Relaxed structures from a DFT study of atomic Si adsorbed on Cu(111)

They can include metastable forms and reference structures, such as a clean host or a free molecule. Learned potentials proposed many of the starting structures, and made any amorphous part.

A slab (Cu64Si), relaxed in rev-vdW-DF2 with the first 32 atoms held:
65
Lattice="10.2041 0 0 -5.102 8.837 0 0 0 20" pbc="T T F"
Cu 1.276 0.736 6
Cu 3.826 0.736 6
Cu 6.378 0.736 6
Cu 8.929 0.736 6
Cu 0 2.946 6
Cu 2.551 2.946 6
Cu 5.102 2.946 6
Cu 7.653 2.946 6
Cu -1.276 5.155 6
Cu 1.275 5.155 6
Cu 3.826 5.155 6
Cu 6.378 5.155 6
Cu -2.551 7.364 6
Cu 0 7.364 6
Cu 2.551 7.364 6
Cu 5.102 7.364 6
Cu 0 0 8.083
Cu 2.551 0 8.083
Cu 5.102 0 8.083
Cu 7.653 0 8.083
Cu -1.276 2.209 8.083
Cu 1.275 2.209 8.083
Cu 3.826 2.209 8.083
Cu 6.378 2.209 8.083
Cu -2.551 4.418 8.083
Cu 0 4.418 8.083
Cu 2.551 4.418 8.083
Cu 5.102 4.418 8.083
Cu -3.827 6.628 8.083
Cu -1.276 6.628 8.083
Cu 1.276 6.628 8.083
Cu 3.826 6.628 8.083
Cu -0.02 1.496 10.135
Cu 2.523 1.488 10.145
Cu 5.072 1.49 10.132
Cu 1.248 3.698 10.142
Cu 3.799 3.698 10.145
Cu 2.521 5.896 10.135
Cu 3.796 8.118 10.149
Cu 7.627 1.483 10.153
Cu -1.305 3.693 10.159
Cu 6.357 3.692 10.158
Cu -2.577 5.905 10.15
Cu -0.025 5.911 10.159
Cu 5.073 5.912 10.155
Cu -3.859 8.114 10.156
Cu -1.295 8.113 10.158
Cu 1.254 8.117 10.153
Cu 1.258 0.759 12.207
Cu 3.776 0.76 12.209
Cu 6.279 0.792 12.215
Cu 8.956 0.788 12.214
Cu -0.02 2.977 12.21
Cu 2.518 2.964 12.21
Cu 5.055 2.976 12.209
Cu 7.621 2.958 12.248
Cu -1.311 5.175 12.211
Cu 1.238 5.156 12.21
Cu 3.797 5.158 12.207
Cu 6.348 5.173 12.213
Cu 2.519 7.314 12.214
Cu -2.582 7.38 12.213
Cu -0.028 7.384 12.248
Cu 5.064 7.385 12.239
Si 7.609 0.025 13.911

A slab (Cu64Si), relaxed in rev-vdW-DF2 with the first 32 atoms held:
65
Lattice="10.2041 0 0 -5.102 8.837 0 0 0 20" pbc="T T F"
Cu 1.276 0.736 6
Cu 3.826 0.736 6
Cu 6.378 0.736 6
Cu 8.929 0.736 6
Cu 0 2.946 6
Cu 2.551 2.946 6
Cu 5.102 2.946 6
Cu 7.653 2.946 6
Cu -1.276 5.155 6
Cu 1.275 5.155 6
Cu 3.826 5.155 6
Cu 6.378 5.155 6
Cu -2.551 7.364 6
Cu 0 7.364 6
Cu 2.551 7.364 6
Cu 5.102 7.364 6
Cu 0 0 8.083
Cu 2.551 0 8.083
Cu 5.102 0 8.083
Cu 7.653 0 8.083
Cu -1.276 2.209 8.083
Cu 1.275 2.209 8.083
Cu 3.826 2.209 8.083
Cu 6.378 2.209 8.083
Cu -2.551 4.418 8.083
Cu 0 4.418 8.083
Cu 2.551 4.418 8.083
Cu 5.102 4.418 8.083
Cu -3.827 6.628 8.083
Cu -1.276 6.628 8.083
Cu 1.276 6.628 8.083
Cu 3.826 6.628 8.083
Cu -0.026 1.492 10.148
Cu 2.525 1.488 10.142
Cu 5.077 1.487 10.149
Cu 7.629 1.488 10.141
Cu 3.8 3.696 10.142
Cu 6.356 3.702 10.147
Cu 2.521 5.904 10.149
Cu -1.304 8.108 10.147
Cu 1.249 8.113 10.141
Cu 3.798 8.116 10.149
Cu -1.309 3.695 10.156
Cu 1.255 3.693 10.154
Cu -2.575 5.905 10.152
Cu -0.028 5.913 10.156
Cu 5.076 5.904 10.152
Cu -3.851 8.116 10.152
Cu 3.728 0.719 12.222
Cu 6.407 0.718 12.211
Cu 1.226 0.754 12.209
Cu 8.912 0.752 12.209
Cu -0.035 2.967 12.212
Cu 2.522 2.961 12.235
Cu 5.067 3.038 12.222
Cu 7.615 2.962 12.239
Cu -1.307 5.172 12.211
Cu 1.239 5.173 12.212
Cu 3.786 5.188 12.209
Cu 6.349 5.19 12.211
Cu -2.597 7.37 12.211
Cu -0.034 7.388 12.239
Cu 2.528 7.369 12.209
Cu 5.068 7.383 12.216
Si 5.081 1.484 13.912

A slab (Cu64Si), relaxed in rev-vdW-DF2 with the first 32 atoms held:
65
Lattice="10.2041 0 0 -5.102 8.837 0 0 0 20" pbc="T T F"
Cu 1.276 0.736 6
Cu 3.826 0.736 6
Cu 6.378 0.736 6
Cu 8.929 0.736 6
Cu 0 2.946 6
Cu 2.551 2.946 6
Cu 5.102 2.946 6
Cu 7.653 2.946 6
Cu -1.276 5.155 6
Cu 1.275 5.155 6
Cu 3.826 5.155 6
Cu 6.378 5.155 6
Cu -2.551 7.364 6
Cu 0 7.364 6
Cu 2.551 7.364 6
Cu 5.102 7.364 6
Cu 0 0 8.083
Cu 2.551 0 8.083
Cu 5.102 0 8.083
Cu 7.653 0 8.083
Cu -1.276 2.209 8.083
Cu 1.275 2.209 8.083
Cu 3.826 2.209 8.083
Cu 6.378 2.209 8.083
Cu -2.551 4.418 8.083
Cu 0 4.418 8.083
Cu 2.551 4.418 8.083
Cu 5.102 4.418 8.083
Cu -3.827 6.628 8.083
Cu -1.276 6.628 8.083
Cu 1.276 6.628 8.083
Cu 3.826 6.628 8.083
Cu 2.523 1.501 10.137
Cu 5.066 1.493 10.146
Cu 7.615 1.494 10.134
Cu 3.791 3.703 10.143
Cu 6.343 3.703 10.146
Cu 5.064 5.901 10.137
Cu -0.034 1.488 10.154
Cu -1.304 3.697 10.159
Cu 1.238 3.698 10.161
Cu -2.588 5.917 10.157
Cu -0.033 5.911 10.152
Cu 2.518 5.916 10.161
Cu -3.865 8.123 10.151
Cu -1.316 8.119 10.157
Cu 1.248 8.118 10.159
Cu 3.796 8.123 10.154
Cu 1.291 0.796 12.215
Cu 3.797 0.767 12.209
Cu 6.316 0.768 12.211
Cu 8.82 0.799 12.219
Cu -0.044 2.967 12.249
Cu 2.519 2.985 12.212
Cu 5.057 2.972 12.212
Cu 7.595 2.984 12.211
Cu -1.317 5.181 12.215
Cu 1.228 5.182 12.213
Cu 3.777 5.163 12.212
Cu 6.337 5.165 12.209
Cu 5.058 7.321 12.215
Cu -2.602 7.393 12.242
Cu -0.043 7.387 12.215
Cu 2.51 7.392 12.249
Si 10.153 0.03 13.914
